Relaxed structures from a DFT study of CH4 adsorbed on hydroxylated rutile SnO2(110), with 4.7 terminal OH and 4.7 bridging OH per nm²

They can include metastable forms and reference structures, such as a clean host or a free molecule. Learned potentials proposed many of the starting structures, and made any amorphous part.

A slab (CH28O108Sn48), relaxed in r2SCAN+rVV10 with the first 90 atoms held:
185
Lattice="11.7086 0 0 4.0184 10.9974 0 0 0 32" pbc="T T F"
H 0.828 0.143 5.003
H 3.453 1.976 5.006
H 6.062 3.806 5
H 8.692 5.643 5.003
H 11.317 7.475 5.007
H 13.927 9.304 5.001
O 2.922 1.295 5.444
O 5.537 3.125 5.444
O 8.164 4.962 5.444
O 10.786 6.794 5.445
O 13.402 8.622 5.445
O 4.319 10.459 5.444
H 6.565 1.755 5.693
H 9.187 3.588 5.692
H 11.807 5.422 5.694
H 2.718 7.256 5.695
H 5.341 9.089 5.694
H 7.963 10.921 5.693
O 7.095 1.01 6.107
O 9.716 2.843 6.107
O 12.337 4.676 6.109
O 3.249 6.51 6.108
O 5.871 8.343 6.108
O 8.492 10.176 6.108
O 9.669 0.12 7.24
O 12.29 1.953 7.241
O 3.202 3.786 7.242
O 5.824 5.619 7.24
O 8.445 7.452 7.241
O 11.066 9.284 7.242
Sn 2.659 1.777 7.392
Sn 5.279 3.61 7.392
Sn 7.901 5.443 7.391
Sn 10.522 7.275 7.392
Sn 13.143 9.109 7.392
Sn 4.056 10.942 7.392
Sn 8.5 1.793 7.465
Sn 11.122 3.626 7.466
Sn 2.034 5.459 7.466
Sn 4.655 7.292 7.465
Sn 7.277 9.125 7.465
Sn 9.898 10.958 7.466
O 4.719 1.633 7.638
O 7.339 3.466 7.635
O 9.961 5.299 7.638
O 12.582 7.132 7.638
O 3.494 8.965 7.635
O 6.116 10.798 7.637
O 7.262 0.776 8.745
O 9.883 2.609 8.745
O 12.504 4.442 8.746
O 3.417 6.274 8.745
O 6.038 8.107 8.745
O 8.659 9.94 8.746
O 11.658 0.071 9.449
O 2.571 1.904 9.449
O 5.192 3.738 9.449
O 7.813 5.571 9.449
O 10.434 7.403 9.45
O 13.056 9.236 9.45
Sn 1.314 0.911 10.747
O 5.114 1.058 10.712
Sn 3.936 2.744 10.747
O 7.735 2.891 10.712
Sn 6.556 4.577 10.747
O 10.356 4.724 10.713
Sn 9.178 6.41 10.747
O 12.977 6.557 10.713
Sn 11.799 8.243 10.747
O 3.89 8.39 10.713
Sn 14.42 10.076 10.748
O 6.511 10.223 10.714
Sn 7.173 0.904 10.802
Sn 9.794 2.737 10.802
Sn 12.415 4.57 10.802
Sn 3.328 6.403 10.802
Sn 5.949 8.236 10.802
Sn 8.57 10.069 10.803
O 9.226 0.759 10.857
O 11.847 2.592 10.857
O 2.76 4.425 10.857
O 5.381 6.258 10.858
O 8.002 8.091 10.858
O 10.623 9.924 10.857
O 2.657 1.782 12.054
O 5.278 3.615 12.054
O 7.899 5.448 12.054
O 10.52 7.28 12.055
O 13.141 9.114 12.055
O 4.054 10.947 12.054
O 7.123 0.976 12.848
O 9.744 2.809 12.848
O 12.365 4.642 12.848
O 3.278 6.475 12.848
O 5.899 8.308 12.848
O 8.52 10.141 12.849
O 9.642 0.165 14.044
O 12.263 1.998 14.044
O 3.175 3.83 14.044
O 5.797 5.664 14.045
O 8.418 7.496 14.044
O 11.039 9.329 14.045
Sn 11.695 0.02 14.101
Sn 2.607 1.852 14.1
Sn 5.228 3.685 14.1
Sn 7.85 5.518 14.1
Sn 10.471 7.351 14.1
Sn 13.092 9.184 14.1
Sn 5.845 0.013 14.156
O 4.666 1.699 14.19
Sn 8.466 1.846 14.154
O 7.287 3.532 14.19
Sn 11.087 3.679 14.155
O 9.909 5.364 14.19
Sn 13.708 5.511 14.154
O 12.53 7.197 14.191
Sn 4.621 7.345 14.155
O 3.443 9.03 14.189
Sn 7.242 9.177 14.154
O 6.064 10.863 14.191
O 7.211 0.851 15.452
O 9.832 2.683 15.453
O 12.453 4.516 15.452
O 3.366 6.348 15.451
O 5.987 8.183 15.453
O 8.607 10.014 15.453
O 11.608 0.145 16.157
O 2.519 1.978 16.157
O 5.14 3.811 16.156
O 7.762 5.646 16.157
O 10.382 7.477 16.156
O 13.005 9.311 16.156
O 5.063 1.12 17.26
O 7.685 2.953 17.266
O 10.305 4.786 17.266
O 12.928 6.618 17.265
O 3.837 8.451 17.26
O 6.462 10.284 17.273
Sn 1.281 0.96 17.439
Sn 3.903 2.792 17.436
Sn 6.523 4.625 17.435
Sn 9.145 6.459 17.438
Sn 11.767 8.291 17.434
Sn 14.388 10.125 17.437
Sn 7.123 0.976 17.509
Sn 9.744 2.809 17.51
Sn 12.366 4.642 17.51
Sn 3.279 6.474 17.508
Sn 5.897 8.308 17.51
Sn 8.521 10.141 17.511
O 9.2 0.801 17.663
O 11.821 2.634 17.662
O 2.734 4.466 17.661
O 5.355 6.299 17.658
O 7.976 8.133 17.669
O 10.599 9.964 17.659
O 2.687 1.744 18.796
O 5.309 3.575 18.793
O 7.928 5.408 18.794
O 10.555 7.24 18.791
O 13.172 9.074 18.794
O 4.085 10.906 18.795
H 3.216 1 19.212
H 5.841 2.828 19.205
H 8.457 4.663 19.21
H 11.084 6.495 19.207
H 13.703 8.329 19.207
H 4.614 10.158 19.207
O 6.856 1.455 19.457
O 9.485 3.293 19.459
O 12.106 5.123 19.459
O 3.024 6.959 19.457
O 5.619 8.777 19.458
O 8.284 10.643 19.459
H 6.308 0.78 19.885
H 8.962 2.611 19.903
H 11.577 4.442 19.898
H 2.501 6.278 19.903
H 5.069 8.102 19.881
H 7.815 9.945 19.938
H 7.826 7.643 20.654
H 9.35 8.438 21.117
C 8.556 7.775 21.452
H 8.983 6.807 21.706
H 8.066 8.197 22.328

A slab (CH28O108Sn48), relaxed in r2SCAN+rVV10 with the first 90 atoms held:
185
Lattice="11.7086 0 0 4.0184 10.9974 0 0 0 32" pbc="T T F"
H 0.828 0.143 5.003
H 3.453 1.976 5.006
H 6.062 3.806 5
H 8.692 5.643 5.003
H 11.317 7.475 5.007
H 13.927 9.304 5.001
O 2.922 1.295 5.444
O 5.537 3.125 5.444
O 8.164 4.962 5.444
O 10.786 6.794 5.445
O 13.402 8.622 5.445
O 4.319 10.459 5.444
H 6.565 1.755 5.693
H 9.187 3.588 5.692
H 11.807 5.422 5.694
H 2.718 7.256 5.695
H 5.341 9.089 5.694
H 7.963 10.921 5.693
O 7.095 1.01 6.107
O 9.716 2.843 6.107
O 12.337 4.676 6.109
O 3.249 6.51 6.108
O 5.871 8.343 6.108
O 8.492 10.176 6.108
O 9.669 0.12 7.24
O 12.29 1.953 7.241
O 3.202 3.786 7.242
O 5.824 5.619 7.24
O 8.445 7.452 7.241
O 11.066 9.284 7.242
Sn 2.659 1.777 7.392
Sn 5.279 3.61 7.392
Sn 7.901 5.443 7.391
Sn 10.522 7.275 7.392
Sn 13.143 9.109 7.392
Sn 4.056 10.942 7.392
Sn 8.5 1.793 7.465
Sn 11.122 3.626 7.466
Sn 2.034 5.459 7.466
Sn 4.655 7.292 7.465
Sn 7.277 9.125 7.465
Sn 9.898 10.958 7.466
O 4.719 1.633 7.638
O 7.339 3.466 7.635
O 9.961 5.299 7.638
O 12.582 7.132 7.638
O 3.494 8.965 7.635
O 6.116 10.798 7.637
O 7.262 0.776 8.745
O 9.883 2.609 8.745
O 12.504 4.442 8.746
O 3.417 6.274 8.745
O 6.038 8.107 8.745
O 8.659 9.94 8.746
O 11.658 0.071 9.449
O 2.571 1.904 9.449
O 5.192 3.738 9.449
O 7.813 5.571 9.449
O 10.434 7.403 9.45
O 13.056 9.236 9.45
Sn 1.314 0.911 10.747
O 5.114 1.058 10.712
Sn 3.936 2.744 10.747
O 7.735 2.891 10.712
Sn 6.556 4.577 10.747
O 10.356 4.724 10.713
Sn 9.178 6.41 10.747
O 12.977 6.557 10.713
Sn 11.799 8.243 10.747
O 3.89 8.39 10.713
Sn 14.42 10.076 10.748
O 6.511 10.223 10.714
Sn 7.173 0.904 10.802
Sn 9.794 2.737 10.802
Sn 12.415 4.57 10.802
Sn 3.328 6.403 10.802
Sn 5.949 8.236 10.802
Sn 8.57 10.069 10.803
O 9.226 0.759 10.857
O 11.847 2.592 10.857
O 2.76 4.425 10.857
O 5.381 6.258 10.858
O 8.002 8.091 10.858
O 10.623 9.924 10.857
O 2.657 1.782 12.054
O 5.278 3.615 12.054
O 7.899 5.448 12.054
O 10.52 7.28 12.055
O 13.141 9.114 12.055
O 4.054 10.947 12.054
O 7.123 0.976 12.848
O 9.744 2.809 12.848
O 12.365 4.642 12.848
O 3.277 6.475 12.848
O 5.899 8.308 12.848
O 8.52 10.141 12.848
O 9.642 0.165 14.043
O 12.263 1.998 14.044
O 3.176 3.831 14.044
O 5.796 5.663 14.044
O 8.417 7.496 14.044
O 11.039 9.329 14.045
Sn 11.694 0.02 14.1
Sn 2.607 1.853 14.099
Sn 5.229 3.686 14.1
Sn 7.849 5.518 14.1
Sn 10.47 7.351 14.1
Sn 13.092 9.184 14.101
Sn 5.845 0.013 14.155
O 4.667 1.699 14.19
Sn 8.466 1.846 14.154
O 7.287 3.532 14.19
Sn 11.087 3.679 14.155
O 9.908 5.364 14.19
Sn 13.708 5.512 14.154
O 12.53 7.198 14.191
Sn 4.621 7.345 14.155
O 3.442 9.03 14.19
Sn 7.242 9.177 14.154
O 6.063 10.863 14.19
O 7.211 0.852 15.453
O 9.831 2.683 15.453
O 12.453 4.516 15.452
O 3.365 6.349 15.452
O 5.986 8.182 15.453
O 8.608 10.015 15.451
O 11.605 0.146 16.156
O 2.52 1.98 16.155
O 5.142 3.812 16.157
O 7.761 5.644 16.157
O 10.382 7.477 16.156
O 13.005 9.312 16.157
O 5.061 1.12 17.261
O 7.686 2.953 17.272
O 10.305 4.786 17.261
O 12.927 6.619 17.265
O 3.839 8.452 17.266
O 6.461 10.284 17.265
Sn 1.282 0.96 17.433
Sn 3.903 2.794 17.436
Sn 6.524 4.626 17.438
Sn 9.145 6.458 17.437
Sn 11.765 8.291 17.435
Sn 14.387 10.125 17.438
Sn 7.122 0.977 17.509
Sn 9.745 2.809 17.511
Sn 12.365 4.642 17.509
Sn 3.278 6.475 17.51
Sn 5.899 8.308 17.51
Sn 8.521 10.14 17.508
O 9.199 0.801 17.668
O 11.822 2.633 17.659
O 2.734 4.467 17.662
O 5.355 6.3 17.662
O 7.976 8.132 17.662
O 10.597 9.965 17.659
O 2.687 1.742 18.793
O 5.308 3.575 18.795
O 7.929 5.409 18.795
O 10.551 7.241 18.793
O 13.17 9.073 18.793
O 4.089 10.906 18.79
H 3.218 0.997 19.206
H 5.838 2.827 19.206
H 8.46 4.664 19.21
H 11.082 6.494 19.205
H 13.7 8.329 19.209
H 4.618 10.161 19.206
O 6.846 1.449 19.457
O 9.502 3.309 19.458
O 12.1 5.122 19.457
O 3.018 6.959 19.459
O 5.639 8.79 19.459
O 8.266 10.626 19.457
H 6.3 0.773 19.884
H 9.023 2.614 19.932
H 11.554 4.446 19.887
H 2.494 6.277 19.902
H 5.109 8.109 19.898
H 7.743 9.944 19.902
H 9.072 0.292 20.631
H 10.55 1.112 21.195
C 9.796 0.366 21.441
H 14.299 10.397 21.573
H 9.285 0.643 22.361

A slab (CH28O108Sn48), relaxed in r2SCAN+rVV10 with the first 90 atoms held:
185
Lattice="11.7086 0 0 4.0184 10.9974 0 0 0 32" pbc="T T F"
H 0.828 0.143 5.003
H 3.453 1.976 5.006
H 6.062 3.806 5
H 8.692 5.643 5.003
H 11.317 7.475 5.007
H 13.927 9.304 5.001
O 2.922 1.295 5.444
O 5.537 3.125 5.444
O 8.164 4.962 5.444
O 10.786 6.794 5.445
O 13.402 8.622 5.445
O 4.319 10.459 5.444
H 6.565 1.755 5.693
H 9.187 3.588 5.692
H 11.807 5.422 5.694
H 2.718 7.256 5.695
H 5.341 9.089 5.694
H 7.963 10.921 5.693
O 7.095 1.01 6.107
O 9.716 2.843 6.107
O 12.337 4.676 6.109
O 3.249 6.51 6.108
O 5.871 8.343 6.108
O 8.492 10.176 6.108
O 9.669 0.12 7.24
O 12.29 1.953 7.241
O 3.202 3.786 7.242
O 5.824 5.619 7.24
O 8.445 7.452 7.241
O 11.066 9.284 7.242
Sn 2.659 1.777 7.392
Sn 5.279 3.61 7.392
Sn 7.901 5.443 7.391
Sn 10.522 7.275 7.392
Sn 13.143 9.109 7.392
Sn 4.056 10.942 7.392
Sn 8.5 1.793 7.465
Sn 11.122 3.626 7.466
Sn 2.034 5.459 7.466
Sn 4.655 7.292 7.465
Sn 7.277 9.125 7.465
Sn 9.898 10.958 7.466
O 4.719 1.633 7.638
O 7.339 3.466 7.635
O 9.961 5.299 7.638
O 12.582 7.132 7.638
O 3.494 8.965 7.635
O 6.116 10.798 7.637
O 7.262 0.776 8.745
O 9.883 2.609 8.745
O 12.504 4.442 8.746
O 3.417 6.274 8.745
O 6.038 8.107 8.745
O 8.659 9.94 8.746
O 11.658 0.071 9.449
O 2.571 1.904 9.449
O 5.192 3.738 9.449
O 7.813 5.571 9.449
O 10.434 7.403 9.45
O 13.056 9.236 9.45
Sn 1.314 0.911 10.747
O 5.114 1.058 10.712
Sn 3.936 2.744 10.747
O 7.735 2.891 10.712
Sn 6.556 4.577 10.747
O 10.356 4.724 10.713
Sn 9.178 6.41 10.747
O 12.977 6.557 10.713
Sn 11.799 8.243 10.747
O 3.89 8.39 10.713
Sn 14.42 10.076 10.748
O 6.511 10.223 10.714
Sn 7.173 0.904 10.802
Sn 9.794 2.737 10.802
Sn 12.415 4.57 10.802
Sn 3.328 6.403 10.802
Sn 5.949 8.236 10.802
Sn 8.57 10.069 10.803
O 9.226 0.759 10.857
O 11.847 2.592 10.857
O 2.76 4.425 10.857
O 5.381 6.258 10.858
O 8.002 8.091 10.858
O 10.623 9.924 10.857
O 2.657 1.782 12.054
O 5.278 3.615 12.054
O 7.899 5.448 12.054
O 10.52 7.28 12.055
O 13.141 9.114 12.055
O 4.054 10.947 12.054
O 7.123 0.976 12.848
O 9.744 2.809 12.848
O 12.366 4.642 12.848
O 3.277 6.475 12.848
O 5.899 8.308 12.848
O 8.52 10.141 12.848
O 9.642 0.165 14.045
O 12.263 1.998 14.043
O 3.175 3.831 14.044
O 5.797 5.664 14.044
O 8.418 7.497 14.044
O 11.039 9.329 14.045
Sn 11.695 0.02 14.1
Sn 2.607 1.853 14.099
Sn 5.229 3.686 14.099
Sn 7.85 5.519 14.1
Sn 10.471 7.351 14.101
Sn 13.092 9.185 14.1
Sn 5.845 0.013 14.154
O 4.666 1.699 14.19
Sn 8.466 1.846 14.155
O 7.288 3.532 14.189
Sn 11.087 3.679 14.154
O 9.909 5.365 14.191
Sn 13.708 5.512 14.155
O 12.53 7.198 14.19
Sn 4.621 7.345 14.154
O 3.442 9.031 14.191
Sn 7.242 9.178 14.155
O 6.064 10.863 14.19
O 7.211 0.85 15.451
O 9.832 2.685 15.453
O 12.452 4.516 15.453
O 3.366 6.35 15.452
O 5.986 8.183 15.453
O 8.607 10.016 15.453
O 11.607 0.148 16.157
O 2.518 1.979 16.155
O 5.141 3.813 16.155
O 7.764 5.645 16.157
O 10.382 7.477 16.157
O 13.004 9.311 16.156
O 5.065 1.12 17.264
O 7.682 2.953 17.26
O 10.307 4.787 17.273
O 12.926 6.62 17.259
O 3.84 8.452 17.265
O 6.46 10.285 17.266
Sn 1.282 0.962 17.438
Sn 3.904 2.793 17.433
Sn 6.524 4.627 17.436
Sn 9.145 6.46 17.439
Sn 11.766 8.292 17.436
Sn 14.387 10.125 17.435
Sn 7.124 0.976 17.508
Sn 9.743 2.81 17.51
Sn 12.367 4.643 17.511
Sn 3.278 6.475 17.509
Sn 5.899 8.309 17.51
Sn 8.521 10.141 17.51
O 9.2 0.801 17.659
O 11.821 2.635 17.669
O 2.735 4.466 17.659
O 5.355 6.3 17.662
O 7.976 8.133 17.662
O 10.598 9.966 17.661
O 2.693 1.742 18.79
O 5.308 3.576 18.793
O 7.93 5.408 18.795
O 10.55 7.244 18.796
O 13.173 9.074 18.793
O 4.083 10.908 18.794
H 3.221 0.996 19.206
H 5.839 2.831 19.206
H 8.459 4.659 19.207
H 11.081 6.5 19.211
H 13.704 8.328 19.205
H 4.613 10.163 19.209
O 6.868 1.461 19.457
O 9.465 3.281 19.458
O 12.13 5.148 19.457
O 3.011 6.955 19.457
O 5.64 8.793 19.459
O 8.26 10.623 19.459
H 6.345 0.779 19.902
H 8.917 2.604 19.883
H 11.665 4.451 19.941
H 2.462 6.281 19.884
H 5.115 8.111 19.902
H 7.73 9.943 19.898
H 11.723 2.174 20.66
H 1.538 2.972 21.123
C 12.451 2.311 21.459
H 1.169 1.343 21.72
H 11.959 2.736 22.332

A slab (CH28O108Sn48), relaxed in r2SCAN+rVV10 with the first 90 atoms held:
185
Lattice="11.7086 0 0 4.0184 10.9974 0 0 0 32" pbc="T T F"
H 0.828 0.143 5.003
H 3.453 1.976 5.006
H 6.062 3.806 5
H 8.692 5.643 5.003
H 11.317 7.475 5.007
H 13.927 9.304 5.001
O 2.922 1.295 5.444
O 5.537 3.125 5.444
O 8.164 4.962 5.444
O 10.786 6.794 5.445
O 13.402 8.622 5.445
O 4.319 10.459 5.444
H 6.565 1.755 5.693
H 9.187 3.588 5.692
H 11.807 5.422 5.694
H 2.718 7.256 5.695
H 5.341 9.089 5.694
H 7.963 10.921 5.693
O 7.095 1.01 6.107
O 9.716 2.843 6.107
O 12.337 4.676 6.109
O 3.249 6.51 6.108
O 5.871 8.343 6.108
O 8.492 10.176 6.108
O 9.669 0.12 7.24
O 12.29 1.953 7.241
O 3.202 3.786 7.242
O 5.824 5.619 7.24
O 8.445 7.452 7.241
O 11.066 9.284 7.242
Sn 2.659 1.777 7.392
Sn 5.279 3.61 7.392
Sn 7.901 5.443 7.391
Sn 10.522 7.275 7.392
Sn 13.143 9.109 7.392
Sn 4.056 10.942 7.392
Sn 8.5 1.793 7.465
Sn 11.122 3.626 7.466
Sn 2.034 5.459 7.466
Sn 4.655 7.292 7.465
Sn 7.277 9.125 7.465
Sn 9.898 10.958 7.466
O 4.719 1.633 7.638
O 7.339 3.466 7.635
O 9.961 5.299 7.638
O 12.582 7.132 7.638
O 3.494 8.965 7.635
O 6.116 10.798 7.637
O 7.262 0.776 8.745
O 9.883 2.609 8.745
O 12.504 4.442 8.746
O 3.417 6.274 8.745
O 6.038 8.107 8.745
O 8.659 9.94 8.746
O 11.658 0.071 9.449
O 2.571 1.904 9.449
O 5.192 3.738 9.449
O 7.813 5.571 9.449
O 10.434 7.403 9.45
O 13.056 9.236 9.45
Sn 1.314 0.911 10.747
O 5.114 1.058 10.712
Sn 3.936 2.744 10.747
O 7.735 2.891 10.712
Sn 6.556 4.577 10.747
O 10.356 4.724 10.713
Sn 9.178 6.41 10.747
O 12.977 6.557 10.713
Sn 11.799 8.243 10.747
O 3.89 8.39 10.713
Sn 14.42 10.076 10.748
O 6.511 10.223 10.714
Sn 7.173 0.904 10.802
Sn 9.794 2.737 10.802
Sn 12.415 4.57 10.802
Sn 3.328 6.403 10.802
Sn 5.949 8.236 10.802
Sn 8.57 10.069 10.803
O 9.226 0.759 10.857
O 11.847 2.592 10.857
O 2.76 4.425 10.857
O 5.381 6.258 10.858
O 8.002 8.091 10.858
O 10.623 9.924 10.857
O 2.657 1.782 12.054
O 5.278 3.615 12.054
O 7.899 5.448 12.054
O 10.52 7.28 12.055
O 13.141 9.114 12.055
O 4.054 10.947 12.054
O 7.123 0.976 12.848
O 9.744 2.809 12.848
O 12.365 4.642 12.848
O 3.277 6.475 12.848
O 5.899 8.308 12.848
O 8.52 10.141 12.848
O 9.642 0.165 14.044
O 12.263 1.998 14.043
O 3.175 3.831 14.044
O 5.797 5.664 14.044
O 8.418 7.497 14.044
O 11.038 9.329 14.044
Sn 11.695 0.02 14.1
Sn 2.607 1.853 14.1
Sn 5.228 3.686 14.099
Sn 7.85 5.519 14.1
Sn 10.47 7.351 14.101
Sn 13.091 9.185 14.1
Sn 5.844 0.013 14.154
O 4.666 1.699 14.191
Sn 8.466 1.846 14.155
O 7.287 3.532 14.189
Sn 11.087 3.679 14.154
O 9.909 5.364 14.191
Sn 13.708 5.512 14.155
O 12.53 7.197 14.19
Sn 4.621 7.345 14.154
O 3.442 9.031 14.191
Sn 7.242 9.178 14.155
O 6.063 10.863 14.19
O 7.211 0.85 15.451
O 9.832 2.685 15.453
O 12.452 4.516 15.453
O 3.366 6.35 15.452
O 5.986 8.183 15.453
O 8.607 10.016 15.453
O 11.607 0.148 16.157
O 2.518 1.979 16.155
O 5.141 3.813 16.155
O 7.763 5.645 16.157
O 10.382 7.477 16.157
O 13.003 9.311 16.156
O 5.064 1.12 17.264
O 7.682 2.953 17.259
O 10.307 4.786 17.273
O 12.926 6.619 17.26
O 3.839 8.452 17.265
O 6.46 10.285 17.266
Sn 1.281 0.961 17.438
Sn 3.904 2.793 17.433
Sn 6.524 4.627 17.436
Sn 9.144 6.459 17.439
Sn 11.766 8.292 17.436
Sn 14.387 10.125 17.435
Sn 7.123 0.976 17.508
Sn 9.742 2.81 17.51
Sn 12.366 4.643 17.511
Sn 3.277 6.475 17.509
Sn 5.899 8.309 17.51
Sn 8.52 10.141 17.51
O 9.2 0.801 17.659
O 11.82 2.635 17.669
O 2.735 4.466 17.659
O 5.355 6.3 17.662
O 7.976 8.133 17.662
O 10.597 9.965 17.662
O 2.692 1.742 18.79
O 5.308 3.576 18.793
O 7.929 5.408 18.795
O 10.55 7.243 18.796
O 13.172 9.074 18.794
O 4.083 10.908 18.794
H 3.221 0.996 19.206
H 5.838 2.831 19.206
H 8.458 4.659 19.206
H 11.081 6.499 19.211
H 13.704 8.327 19.205
H 4.613 10.163 19.209
O 6.868 1.461 19.456
O 9.463 3.281 19.457
O 12.129 5.146 19.458
O 3.011 6.955 19.457
O 5.639 8.792 19.459
O 8.26 10.623 19.458
H 6.344 0.779 19.902
H 8.914 2.605 19.881
H 11.662 4.448 19.939
H 2.463 6.28 19.885
H 5.115 8.11 19.902
H 7.73 9.943 19.898
H 11.688 2.162 20.654
H 1.513 2.941 21.114
C 12.413 2.298 21.456
H 1.112 1.327 21.733
H 11.923 2.745 22.319
